Relaxed structures from a DFT study of the reaction SiH2Cl* → SiHCl* + H* (decomposition of an adsorbed fragment; the group's H moves to a surface Si atom that is three or more bonds from its site, and its Si atom bonds to a surface Si atom that is two bonds from its site) at the two atoms of one dimer (Si-SiH2Cl and Si-Cl) on otherwise clean Si(001)-2×1, strained by +3.0% in its plane

They can include metastable forms and reference structures, such as a clean host or a free molecule. Learned potentials proposed many of the starting structures, and made any amorphous part.

A slab (Cl2H34Si113), relaxed in r2SCAN+rVV10 with the first 64 atoms held:
149
Lattice="15.836 0 0 0 15.836 0 0 0 25" pbc="T T F"
H 1.98 0.826 6
H 5.939 0.826 6
H 9.898 0.826 6
H 13.857 0.826 6
H 1.98 3.134 6
H 5.939 3.134 6
H 9.898 3.134 6
H 13.857 3.134 6
H 1.98 4.785 6
H 5.939 4.785 6
H 9.898 4.785 6
H 13.857 4.785 6
H 1.98 7.093 6
H 5.939 7.093 6
H 9.898 7.093 6
H 13.857 7.093 6
H 1.98 8.743 6
H 5.939 8.743 6
H 9.898 8.743 6
H 13.857 8.743 6
H 1.98 11.052 6
H 5.939 11.052 6
H 9.898 11.052 6
H 13.857 11.052 6
H 1.98 12.703 6
H 5.939 12.703 6
H 9.898 12.703 6
H 13.857 12.703 6
H 1.98 15.011 6
H 5.939 15.011 6
H 9.898 15.011 6
H 13.857 15.011 6
Si 1.98 1.98 6.942
Si 5.939 1.98 6.942
Si 9.898 1.98 6.942
Si 13.857 1.98 6.942
Si 1.98 5.939 6.942
Si 5.939 5.939 6.942
Si 9.898 5.939 6.942
Si 13.857 5.939 6.942
Si 1.98 9.898 6.942
Si 5.939 9.898 6.942
Si 9.898 9.898 6.942
Si 13.857 9.898 6.942
Si 1.98 13.857 6.942
Si 5.939 13.857 6.942
Si 9.898 13.857 6.942
Si 13.857 13.857 6.942
Si 0 1.98 8.273
Si 3.959 1.98 8.273
Si 7.918 1.98 8.273
Si 11.877 1.98 8.273
Si 0 5.939 8.273
Si 3.959 5.939 8.273
Si 7.918 5.939 8.273
Si 11.877 5.939 8.273
Si 0 9.898 8.273
Si 3.959 9.898 8.273
Si 7.918 9.898 8.273
Si 11.877 9.898 8.273
Si 0 13.857 8.273
Si 3.959 13.857 8.273
Si 7.918 13.857 8.273
Si 11.877 13.857 8.273
Si 3.988 0.001 9.612
Si 7.891 0.002 9.616
Si 11.881 0.009 9.629
Si 15.79 0.003 9.602
Si 11.93 3.947 9.584
Si 3.978 3.954 9.591
Si 7.89 3.958 9.592
Si 15.806 3.954 9.592
Si 3.99 7.927 9.584
Si 7.882 7.924 9.591
Si 11.928 7.93 9.583
Si 15.821 7.918 9.596
Si 4.001 11.871 9.604
Si 7.884 11.87 9.608
Si 11.894 11.869 9.614
Si 15.809 11.879 9.604
Si 9.921 3.938 10.796
Si 1.97 3.961 10.836
Si 1.996 7.918 10.835
Si 9.914 7.949 10.792
Si 1.991 11.878 10.837
Si 1.963 15.834 10.837
Si 9.873 0.024 10.909
Si 9.879 11.843 10.868
Si 5.943 0.002 11.042
Si 13.842 0.011 11.04
Si 13.869 3.946 11.016
Si 5.925 3.952 10.994
Si 5.926 7.943 10.998
Si 13.874 7.916 11.005
Si 5.946 11.858 11.045
Si 13.855 11.88 11.022
Si 9.986 5.944 11.967
Si 1.939 1.98 12.111
Si 1.995 5.94 12.122
Si 2.016 9.897 12.113
Si 9.876 13.835 12.141
Si 1.976 13.856 12.127
Si 9.87 2.034 12.201
Si 9.857 9.858 12.168
Si 5.918 5.947 12.315
Si 5.959 2.002 12.416
Si 13.876 1.991 12.436
Si 13.893 5.934 12.37
Si 13.837 9.89 12.383
Si 5.937 13.848 12.415
Si 13.851 13.856 12.409
Si 5.926 9.877 12.452
Si 8.087 5.952 13.291
Si 11.788 5.94 13.513
Si 0.145 1.987 13.647
Si 3.852 1.984 13.578
Si 11.774 2.034 13.648
Si 0.124 5.838 13.618
Si 3.873 6.044 13.62
Si 0.099 9.893 13.58
Si 3.814 9.891 13.642
Si 11.745 9.872 13.609
Si 3.847 13.751 13.628
Si 8.026 13.817 13.63
Si 11.749 13.821 13.61
Si 0.104 13.956 13.629
Si 8.012 2.096 13.73
Si 8.014 9.813 13.707
Si 2.909 4.01 14.294
Si 1.067 7.875 14.298
Si 1.055 11.915 14.3
Si 2.902 15.794 14.298
Si 8.738 0.018 14.606
Si 11.014 0.012 14.582
Si 11.092 4.039 14.709
Si 11.109 7.859 14.722
Si 11.068 11.843 14.727
Si 8.701 4.197 14.772
Si 8.696 7.718 14.753
Si 8.665 11.833 14.823
Si 0.691 0.03 14.908
Si 0.698 3.939 14.917
Si 3.281 7.942 14.92
Si 3.267 11.844 14.913
H 6.48 5.964 16.084
Si 7.967 5.967 16.229
H 8.205 11.876 16.24
Cl 11.831 7.803 16.674
Cl 8.388 5.97 18.251

A slab (Cl2H34Si113), relaxed in r2SCAN+rVV10 with the first 64 atoms held:
149
Lattice="15.836 0 0 0 15.836 0 0 0 25" pbc="T T F"
H 1.98 0.826 6
H 5.939 0.826 6
H 9.898 0.826 6
H 13.857 0.826 6
H 1.98 3.134 6
H 5.939 3.134 6
H 9.898 3.134 6
H 13.857 3.134 6
H 1.98 4.785 6
H 5.939 4.785 6
H 9.898 4.785 6
H 13.857 4.785 6
H 1.98 7.093 6
H 5.939 7.093 6
H 9.898 7.093 6
H 13.857 7.093 6
H 1.98 8.743 6
H 5.939 8.743 6
H 9.898 8.743 6
H 13.857 8.743 6
H 1.98 11.052 6
H 5.939 11.052 6
H 9.898 11.052 6
H 13.857 11.052 6
H 1.98 12.703 6
H 5.939 12.703 6
H 9.898 12.703 6
H 13.857 12.703 6
H 1.98 15.011 6
H 5.939 15.011 6
H 9.898 15.011 6
H 13.857 15.011 6
Si 1.98 1.98 6.942
Si 5.939 1.98 6.942
Si 9.898 1.98 6.942
Si 13.857 1.98 6.942
Si 1.98 5.939 6.942
Si 5.939 5.939 6.942
Si 9.898 5.939 6.942
Si 13.857 5.939 6.942
Si 1.98 9.898 6.942
Si 5.939 9.898 6.942
Si 9.898 9.898 6.942
Si 13.857 9.898 6.942
Si 1.98 13.857 6.942
Si 5.939 13.857 6.942
Si 9.898 13.857 6.942
Si 13.857 13.857 6.942
Si 0 1.98 8.273
Si 3.959 1.98 8.273
Si 7.918 1.98 8.273
Si 11.877 1.98 8.273
Si 0 5.939 8.273
Si 3.959 5.939 8.273
Si 7.918 5.939 8.273
Si 11.877 5.939 8.273
Si 0 9.898 8.273
Si 3.959 9.898 8.273
Si 7.918 9.898 8.273
Si 11.877 9.898 8.273
Si 0 13.857 8.273
Si 3.959 13.857 8.273
Si 7.918 13.857 8.273
Si 11.877 13.857 8.273
Si 3.978 0.004 9.613
Si 7.868 0.007 9.616
Si 11.874 0.009 9.621
Si 15.774 0 9.597
Si 11.948 3.949 9.584
Si 4.007 3.951 9.581
Si 7.897 3.956 9.59
Si 15.828 3.956 9.598
Si 3.968 7.925 9.592
Si 7.867 7.919 9.591
Si 11.918 7.93 9.581
Si 15.789 7.922 9.588
Si 4.017 11.874 9.603
Si 7.902 11.872 9.613
Si 11.908 11.866 9.624
Si 15.813 11.876 9.608
Si 1.943 0 10.823
Si 9.935 3.941 10.784
Si 2.014 3.955 10.821
Si 1.95 7.919 10.823
Si 9.898 7.939 10.78
Si 2.007 11.878 10.824
Si 9.857 0.035 10.885
Si 9.898 11.843 10.886
Si 13.827 0.002 11.036
Si 5.943 3.94 11
Si 13.892 3.956 11.022
Si 5.906 7.93 11.009
Si 13.852 7.927 11.015
Si 5.965 11.871 11.048
Si 13.869 11.871 11.049
Si 5.923 0.012 11.059
Si 9.988 5.942 11.961
Si 1.974 1.979 12.108
Si 1.994 5.936 12.103
Si 1.974 9.898 12.107
Si 1.973 13.857 12.108
Si 9.878 13.857 12.141
Si 9.855 2.034 12.173
Si 9.875 9.842 12.174
Si 5.911 5.928 12.327
Si 13.862 1.984 12.42
Si 13.897 5.946 12.381
Si 5.928 9.882 12.441
Si 13.851 9.883 12.434
Si 5.927 13.856 12.431
Si 13.854 13.86 12.428
Si 5.939 2.005 12.454
Si 8.092 5.929 13.291
Si 11.78 5.94 13.513
Si 0.129 1.879 13.632
Si 3.821 2.086 13.628
Si 11.755 2.068 13.63
Si 3.85 5.835 13.617
Si 0.145 6.037 13.613
Si 0.128 9.791 13.628
Si 11.735 9.891 13.645
Si 3.819 10 13.626
Si 3.819 13.759 13.63
Si 11.744 13.78 13.633
Si 8.025 13.937 13.644
Si 0.126 13.959 13.631
Si 8.027 2.044 13.73
Si 8.003 9.754 13.72
Si 2.944 0.005 14.341
Si 1.015 3.958 14.333
Si 2.96 7.912 14.327
Si 1.002 11.876 14.338
Si 10.858 0.018 14.354
Si 8.894 11.848 14.374
Si 11.123 7.855 14.735
Si 11.09 4.055 14.77
Si 8.685 4.165 14.763
Si 8.712 7.677 14.771
Si 8.644 0.041 14.879
Si 11.115 11.843 14.858
Si 0.718 0.001 14.997
Si 3.239 3.965 14.988
Si 0.74 7.91 14.977
Si 3.226 11.878 14.988
H 6.471 5.945 16.099
H 11.61 4.091 16.166
Si 7.959 5.926 16.235
Cl 11.842 7.758 16.685
Cl 8.392 5.913 18.253

A slab (Cl2H34Si113), relaxed in r2SCAN+rVV10 with the first 64 atoms held:
149
Lattice="15.836 0 0 0 15.836 0 0 0 25" pbc="T T F"
H 1.98 0.826 6
H 5.939 0.826 6
H 9.898 0.826 6
H 13.857 0.826 6
H 1.98 3.134 6
H 5.939 3.134 6
H 9.898 3.134 6
H 13.857 3.134 6
H 1.98 4.785 6
H 5.939 4.785 6
H 9.898 4.785 6
H 13.857 4.785 6
H 1.98 7.093 6
H 5.939 7.093 6
H 9.898 7.093 6
H 13.857 7.093 6
H 1.98 8.743 6
H 5.939 8.743 6
H 9.898 8.743 6
H 13.857 8.743 6
H 1.98 11.052 6
H 5.939 11.052 6
H 9.898 11.052 6
H 13.857 11.052 6
H 1.98 12.703 6
H 5.939 12.703 6
H 9.898 12.703 6
H 13.857 12.703 6
H 1.98 15.011 6
H 5.939 15.011 6
H 9.898 15.011 6
H 13.857 15.011 6
Si 1.98 1.98 6.942
Si 5.939 1.98 6.942
Si 9.898 1.98 6.942
Si 13.857 1.98 6.942
Si 1.98 5.939 6.942
Si 5.939 5.939 6.942
Si 9.898 5.939 6.942
Si 13.857 5.939 6.942
Si 1.98 9.898 6.942
Si 5.939 9.898 6.942
Si 9.898 9.898 6.942
Si 13.857 9.898 6.942
Si 1.98 13.857 6.942
Si 5.939 13.857 6.942
Si 9.898 13.857 6.942
Si 13.857 13.857 6.942
Si 0 1.98 8.273
Si 3.959 1.98 8.273
Si 7.918 1.98 8.273
Si 11.877 1.98 8.273
Si 0 5.939 8.273
Si 3.959 5.939 8.273
Si 7.918 5.939 8.273
Si 11.877 5.939 8.273
Si 0 9.898 8.273
Si 3.959 9.898 8.273
Si 7.918 9.898 8.273
Si 11.877 9.898 8.273
Si 0 13.857 8.273
Si 3.959 13.857 8.273
Si 7.918 13.857 8.273
Si 11.877 13.857 8.273
Si 3.982 0.003 9.602
Si 7.871 0.012 9.617
Si 11.882 0.01 9.621
Si 15.789 -0.001 9.591
Si 11.95 3.949 9.584
Si 0.001 3.956 9.598
Si 3.993 3.952 9.584
Si 7.883 3.956 9.589
Si 3.959 7.925 9.594
Si 7.861 7.917 9.592
Si 11.924 7.929 9.583
Si 15.801 7.922 9.587
Si 4.006 11.872 9.607
Si 7.894 11.871 9.616
Si 11.908 11.867 9.625
Si 15.819 11.875 9.611
Si 9.926 3.947 10.773
Si 2.009 3.976 10.842
Si 1.95 7.921 10.839
Si 9.901 7.948 10.778
Si 2.003 11.858 10.844
Si 1.957 15.833 10.82
Si 9.868 0.036 10.892
Si 9.894 11.842 10.883
Si 5.921 0.008 11.048
Si 5.929 3.948 11.002
Si 13.896 3.959 11.014
Si 5.899 7.933 11.006
Si 13.864 7.931 11.007
Si 13.869 11.864 11.046
Si 13.841 15.83 11.023
Si 5.956 11.86 11.051
Si 9.956 5.942 11.958
Si 1.977 1.976 12.095
Si 1.999 5.944 12.129
Si 1.98 9.891 12.135
Si 1.973 13.855 12.101
Si 9.838 2.062 12.185
Si 9.866 9.847 12.18
Si 9.869 13.85 12.152
Si 5.86 5.939 12.329
Si 5.914 1.998 12.435
Si 13.913 1.979 12.394
Si 13.951 5.948 12.365
Si 5.889 9.872 12.45
Si 13.884 9.88 12.435
Si 5.911 13.855 12.42
Si 13.88 13.857 12.417
Si 8.043 5.942 13.28
Si 11.828 5.99 13.47
Si 0.155 1.889 13.629
Si 11.824 2.001 13.626
Si 3.815 2.079 13.623
Si 3.816 5.939 13.632
Si 3.788 9.901 13.644
Si 11.757 9.868 13.622
Si 3.815 13.751 13.627
Si 11.767 13.789 13.615
Si 0.142 13.94 13.627
Si 8.003 13.942 13.637
Si 7.988 2.017 13.719
Si 0.155 6.077 13.656
Si 0.136 9.757 13.663
Si 7.977 9.751 13.704
Si 0.995 3.994 14.32
Si 10.932 4.026 14.325
Si 0.993 11.839 14.32
Si 2.948 15.832 14.338
Si 10.812 15.833 14.335
Si 8.837 11.847 14.372
Si 8.6 4.147 14.742
Si 11.102 7.855 14.737
Si 11.067 11.837 14.738
Si 8.699 7.678 14.755
Si 3.151 7.914 14.811
Si 8.605 0.037 14.897
Si 3.227 3.995 14.899
Si 3.218 11.844 14.924
Si 0.723 15.831 14.976
Si 0.714 7.915 15.099
H 6.508 5.914 16.15
Si 7.997 5.935 16.241
H 3.783 7.907 16.166
Cl 11.818 7.737 16.682
Cl 8.512 5.892 18.235

A slab (Cl2H34Si113), relaxed in r2SCAN+rVV10 with the first 64 atoms held:
149
Lattice="15.836 0 0 0 15.836 0 0 0 25" pbc="T T F"
H 1.98 0.826 6
H 5.939 0.826 6
H 9.898 0.826 6
H 13.857 0.826 6
H 1.98 3.134 6
H 5.939 3.134 6
H 9.898 3.134 6
H 13.857 3.134 6
H 1.98 4.785 6
H 5.939 4.785 6
H 9.898 4.785 6
H 13.857 4.785 6
H 1.98 7.093 6
H 5.939 7.093 6
H 9.898 7.093 6
H 13.857 7.093 6
H 1.98 8.743 6
H 5.939 8.743 6
H 9.898 8.743 6
H 13.857 8.743 6
H 1.98 11.052 6
H 5.939 11.052 6
H 9.898 11.052 6
H 13.857 11.052 6
H 1.98 12.703 6
H 5.939 12.703 6
H 9.898 12.703 6
H 13.857 12.703 6
H 1.98 15.011 6
H 5.939 15.011 6
H 9.898 15.011 6
H 13.857 15.011 6
Si 1.98 1.98 6.942
Si 5.939 1.98 6.942
Si 9.898 1.98 6.942
Si 13.857 1.98 6.942
Si 1.98 5.939 6.942
Si 5.939 5.939 6.942
Si 9.898 5.939 6.942
Si 13.857 5.939 6.942
Si 1.98 9.898 6.942
Si 5.939 9.898 6.942
Si 9.898 9.898 6.942
Si 13.857 9.898 6.942
Si 1.98 13.857 6.942
Si 5.939 13.857 6.942
Si 9.898 13.857 6.942
Si 13.857 13.857 6.942
Si 0 1.98 8.273
Si 3.959 1.98 8.273
Si 7.918 1.98 8.273
Si 11.877 1.98 8.273
Si 0 5.939 8.273
Si 3.959 5.939 8.273
Si 7.918 5.939 8.273
Si 11.877 5.939 8.273
Si 0 9.898 8.273
Si 3.959 9.898 8.273
Si 7.918 9.898 8.273
Si 11.877 9.898 8.273
Si 0 13.857 8.273
Si 3.959 13.857 8.273
Si 7.918 13.857 8.273
Si 11.877 13.857 8.273
Si 3.985 0.002 9.609
Si 7.878 0.004 9.613
Si 11.876 0.009 9.622
Si 15.787 0.002 9.599
Si 11.941 3.948 9.583
Si 3.987 3.954 9.592
Si 7.895 3.956 9.591
Si 15.825 3.958 9.602
Si 3.977 7.927 9.585
Si 7.876 7.922 9.588
Si 11.921 7.929 9.577
Si 15.803 7.92 9.589
Si 4.01 11.871 9.607
Si 7.895 11.872 9.613
Si 11.893 11.868 9.621
Si 15.811 11.875 9.61
Si 9.932 3.94 10.789
Si 1.97 7.923 10.822
Si 9.909 7.941 10.782
Si 1.999 11.867 10.839
Si 1.959 15.834 10.829
Si 9.863 0.028 10.894
Si 1.994 3.973 10.852
Si 9.885 11.842 10.889
Si 5.933 0.003 11.049
Si 13.834 0.003 11.029
Si 5.934 3.943 10.996
Si 13.882 3.952 11.017
Si 5.916 7.941 10.997
Si 13.86 7.923 11.001
Si 5.959 11.867 11.049
Si 13.855 11.875 11.033
Si 9.982 5.943 11.962
Si 1.957 1.979 12.115
Si 1.997 5.959 12.125
Si 2 9.886 12.113
Si 1.977 13.855 12.113
Si 9.852 2.036 12.181
Si 9.857 9.841 12.172
Si 9.862 13.85 12.152
Si 5.917 5.941 12.308
Si 5.958 1.995 12.432
Si 13.866 1.981 12.418
Si 13.884 5.945 12.367
Si 5.921 9.88 12.443
Si 13.841 9.885 12.403
Si 5.931 13.853 12.431
Si 13.86 13.86 12.414
Si 8.084 5.942 13.287
Si 11.781 5.942 13.513
Si 0.13 1.896 13.627
Si 3.845 2.001 13.593
Si 11.767 2.058 13.631
Si 0.118 5.977 13.601
Si 3.867 5.978 13.595
Si 11.741 9.846 13.622
Si 0.106 9.85 13.597
Si 3.811 9.938 13.626
Si 3.828 13.743 13.633
Si 11.756 13.828 13.618
Si 0.124 13.945 13.624
Si 8.024 2.041 13.731
Si 8 9.777 13.708
Si 8.021 13.913 13.653
Si 1.03 11.884 14.325
Si 2.924 15.798 14.337
Si 10.836 0.031 14.366
Si 0.818 3.952 14.561
Si 3.115 3.987 14.616
Si 11.007 11.841 14.643
Si 8.716 11.851 14.602
Si 11.059 4.044 14.694
Si 11.097 7.843 14.741
Si 8.669 4.168 14.755
Si 8.686 7.693 14.767
Si 0.819 7.918 14.752
Si 3.23 7.941 14.783
Si 8.618 0.035 14.88
Si 3.248 11.847 14.959
Si 0.702 15.833 14.96
H 6.461 5.939 16.079
Si 7.948 5.929 16.225
H 3.714 7.918 16.194
Cl 11.82 7.773 16.691
Cl 8.366 5.919 18.247

A slab (Cl2H34Si113), relaxed in r2SCAN+rVV10 with the first 64 atoms held:
149
Lattice="15.836 0 0 0 15.836 0 0 0 25" pbc="T T F"
H 1.98 0.826 6
H 5.939 0.826 6
H 9.898 0.826 6
H 13.857 0.826 6
H 1.98 3.134 6
H 5.939 3.134 6
H 9.898 3.134 6
H 13.857 3.134 6
H 1.98 4.785 6
H 5.939 4.785 6
H 9.898 4.785 6
H 13.857 4.785 6
H 1.98 7.093 6
H 5.939 7.093 6
H 9.898 7.093 6
H 13.857 7.093 6
H 1.98 8.743 6
H 5.939 8.743 6
H 9.898 8.743 6
H 13.857 8.743 6
H 1.98 11.052 6
H 5.939 11.052 6
H 9.898 11.052 6
H 13.857 11.052 6
H 1.98 12.703 6
H 5.939 12.703 6
H 9.898 12.703 6
H 13.857 12.703 6
H 1.98 15.011 6
H 5.939 15.011 6
H 9.898 15.011 6
H 13.857 15.011 6
Si 1.98 1.98 6.942
Si 5.939 1.98 6.942
Si 9.898 1.98 6.942
Si 13.857 1.98 6.942
Si 1.98 5.939 6.942
Si 5.939 5.939 6.942
Si 9.898 5.939 6.942
Si 13.857 5.939 6.942
Si 1.98 9.898 6.942
Si 5.939 9.898 6.942
Si 9.898 9.898 6.942
Si 13.857 9.898 6.942
Si 1.98 13.857 6.942
Si 5.939 13.857 6.942
Si 9.898 13.857 6.942
Si 13.857 13.857 6.942
Si 0 1.98 8.273
Si 3.959 1.98 8.273
Si 7.918 1.98 8.273
Si 11.877 1.98 8.273
Si 0 5.939 8.273
Si 3.959 5.939 8.273
Si 7.918 5.939 8.273
Si 11.877 5.939 8.273
Si 0 9.898 8.273
Si 3.959 9.898 8.273
Si 7.918 9.898 8.273
Si 11.877 9.898 8.273
Si 0 13.857 8.273
Si 3.959 13.857 8.273
Si 7.918 13.857 8.273
Si 11.877 13.857 8.273
Si 3.986 0.003 9.611
Si 7.882 0.005 9.62
Si 11.865 0.008 9.631
Si 15.779 0.001 9.595
Si 11.94 3.948 9.588
Si 4.008 3.951 9.58
Si 7.904 3.956 9.592
Si 15.827 3.956 9.597
Si 3.972 7.925 9.588
Si 7.871 7.921 9.59
Si 11.916 7.931 9.584
Si 15.796 7.921 9.583
Si 4.017 11.874 9.6
Si 7.901 11.873 9.611
Si 11.903 11.867 9.625
Si 15.814 11.876 9.605
Si 1.951 -0.001 10.819
Si 9.934 3.939 10.805
Si 2.015 3.956 10.819
Si 1.956 7.919 10.819
Si 9.901 7.952 10.796
Si 2.008 11.878 10.822
Si 9.859 0.02 10.929
Si 9.892 11.847 10.889
Si 13.832 -0.001 11.029
Si 5.945 3.94 10.996
Si 13.889 3.953 11.019
Si 5.906 7.937 11.003
Si 13.861 7.927 11.001
Si 5.962 11.87 11.041
Si 13.869 11.873 11.039
Si 5.931 0.007 11.056
Si 9.979 5.945 11.968
Si 1.982 1.977 12.103
Si 1.999 5.938 12.1
Si 1.977 9.897 12.105
Si 1.978 13.857 12.107
Si 9.855 2.041 12.219
Si 9.857 9.858 12.176
Si 9.869 13.835 12.179
Si 5.906 5.935 12.314
Si 5.936 2.001 12.444
Si 13.885 1.981 12.413
Si 13.916 5.948 12.366
Si 5.941 9.884 12.436
Si 13.865 9.883 12.41
Si 5.935 13.851 12.428
Si 13.87 13.857 12.416
Si 8.073 5.954 13.288
Si 11.81 5.968 13.498
Si 0.141 1.879 13.631
Si 11.801 2.022 13.646
Si 3.826 2.082 13.624
Si 3.855 5.84 13.611
Si 0.151 6.037 13.613
Si 0.129 9.79 13.623
Si 11.757 9.873 13.601
Si 3.83 9.994 13.615
Si 3.829 13.76 13.621
Si 11.776 13.789 13.627
Si 0.132 13.957 13.627
Si 8.001 2.047 13.736
Si 8.014 9.811 13.711
Si 8.019 13.851 13.65
Si 2.952 0.002 14.336
Si 1.019 3.96 14.33
Si 2.961 7.913 14.32
Si 1 11.873 14.331
Si 11.018 4.032 14.511
Si 10.936 15.833 14.474
Si 8.684 0.013 14.717
Si 8.693 7.712 14.749
Si 11.104 7.867 14.727
Si 11.048 11.833 14.676
Si 8.659 4.174 14.753
Si 8.66 11.842 14.808
Si 0.727 -0.001 14.99
Si 3.245 3.966 14.976
Si 0.739 7.911 14.974
Si 3.224 11.875 14.964
H 6.499 5.94 16.099
Si 7.987 5.956 16.227
H 8.224 11.866 16.233
Cl 11.807 7.798 16.685
Cl 8.437 5.943 18.241

A slab (Cl2H34Si113), relaxed in r2SCAN+rVV10 with the first 64 atoms held:
149
Lattice="15.836 0 0 0 15.836 0 0 0 25" pbc="T T F"
H 1.98 0.826 6
H 5.939 0.826 6
H 9.898 0.826 6
H 13.857 0.826 6
H 1.98 3.134 6
H 5.939 3.134 6
H 9.898 3.134 6
H 13.857 3.134 6
H 1.98 4.785 6
H 5.939 4.785 6
H 9.898 4.785 6
H 13.857 4.785 6
H 1.98 7.093 6
H 5.939 7.093 6
H 9.898 7.093 6
H 13.857 7.093 6
H 1.98 8.743 6
H 5.939 8.743 6
H 9.898 8.743 6
H 13.857 8.743 6
H 1.98 11.052 6
H 5.939 11.052 6
H 9.898 11.052 6
H 13.857 11.052 6
H 1.98 12.703 6
H 5.939 12.703 6
H 9.898 12.703 6
H 13.857 12.703 6
H 1.98 15.011 6
H 5.939 15.011 6
H 9.898 15.011 6
H 13.857 15.011 6
Si 1.98 1.98 6.942
Si 5.939 1.98 6.942
Si 9.898 1.98 6.942
Si 13.857 1.98 6.942
Si 1.98 5.939 6.942
Si 5.939 5.939 6.942
Si 9.898 5.939 6.942
Si 13.857 5.939 6.942
Si 1.98 9.898 6.942
Si 5.939 9.898 6.942
Si 9.898 9.898 6.942
Si 13.857 9.898 6.942
Si 1.98 13.857 6.942
Si 5.939 13.857 6.942
Si 9.898 13.857 6.942
Si 13.857 13.857 6.942
Si 0 1.98 8.273
Si 3.959 1.98 8.273
Si 7.918 1.98 8.273
Si 11.877 1.98 8.273
Si 0 5.939 8.273
Si 3.959 5.939 8.273
Si 7.918 5.939 8.273
Si 11.877 5.939 8.273
Si 0 9.898 8.273
Si 3.959 9.898 8.273
Si 7.918 9.898 8.273
Si 11.877 9.898 8.273
Si 0 13.857 8.273
Si 3.959 13.857 8.273
Si 7.918 13.857 8.273
Si 11.877 13.857 8.273
Si 3.984 0.004 9.614
Si 7.88 0.004 9.623
Si 11.873 0.008 9.625
Si 15.777 0.001 9.597
Si 11.941 3.948 9.589
Si 4.006 3.951 9.58
Si 7.9 3.957 9.59
Si 15.824 3.956 9.599
Si 3.972 7.925 9.591
Si 7.873 7.922 9.596
Si 11.919 7.931 9.583
Si 15.793 7.921 9.585
Si 4.013 11.874 9.599
Si 7.893 11.871 9.605
Si 11.904 11.867 9.622
Si 15.812 11.876 9.605
Si 1.948 0 10.821
Si 9.929 3.94 10.797
Si 2.013 3.956 10.819
Si 1.954 7.919 10.821
Si 9.907 7.949 10.795
Si 2.005 11.878 10.822
Si 9.866 0.023 10.909
Si 9.886 11.843 10.871
Si 13.83 0.003 11.033
Si 5.942 3.944 10.994
Si 13.887 3.954 11.026
Si 5.908 7.935 11.009
Si 13.858 7.924 11.007
Si 5.957 11.868 11.038
Si 13.867 11.873 11.041
Si 5.931 0.009 11.061
Si 9.985 5.944 11.97
Si 1.978 1.979 12.106
Si 1.996 5.937 12.102
Si 1.976 9.897 12.106
Si 9.875 13.836 12.145
Si 1.975 13.857 12.107
Si 9.865 2.034 12.198
Si 9.859 9.859 12.171
Si 5.911 5.932 12.322
Si 5.935 2.01 12.446
Si 13.867 1.983 12.424
Si 13.901 5.948 12.378
Si 5.937 9.887 12.438
Si 13.86 9.882 12.415
Si 5.929 13.845 12.424
Si 13.859 13.859 12.418
Si 8.084 5.946 13.292
Si 11.79 5.948 13.515
Si 0.134 1.881 13.63
Si 11.769 2.043 13.649
Si 3.823 2.088 13.627
Si 3.852 5.838 13.614
Si 0.146 6.038 13.613
Si 0.128 9.79 13.625
Si 11.749 9.87 13.613
Si 3.825 9.998 13.619
Si 3.824 13.756 13.623
Si 8.025 13.822 13.634
Si 11.752 13.811 13.615
Si 0.127 13.957 13.627
Si 8.009 2.093 13.731
Si 8.016 9.817 13.71
Si 2.951 0.004 14.335
Si 1.018 3.96 14.332
Si 2.961 7.913 14.323
Si 1.001 11.874 14.333
Si 10.991 0.011 14.541
Si 8.72 0.019 14.632
Si 11.093 4.048 14.712
Si 11.102 7.862 14.725
Si 11.07 11.837 14.74
Si 8.7 4.194 14.775
Si 8.69 7.716 14.752
Si 8.667 11.837 14.825
Si 0.726 -0.001 14.988
Si 3.244 3.968 14.987
Si 0.738 7.91 14.977
Si 3.225 11.876 14.977
H 6.476 5.956 16.088
Si 7.964 5.965 16.231
H 8.204 11.875 16.241
Cl 11.815 7.801 16.68
Cl 8.389 5.973 18.252
